Relaxed crystal structures

La3B2N3 (P2/m), relaxed in HSE06:
{"group": "P2/m", "cell": {"a": 3.675, "b": 3.8, "c": 9.013, "beta": 99.69}, "sites": [["La", "1a", 0, 0, 0], ["La", "2n", 0.3802, 0.5, 0.7005], ["B", "2m", 0.1535, 0, 0.4404], ["N", "1e", 0.5, 0.5, 0], ["N", "2m", 0.1111, 0, 0.2806]]}
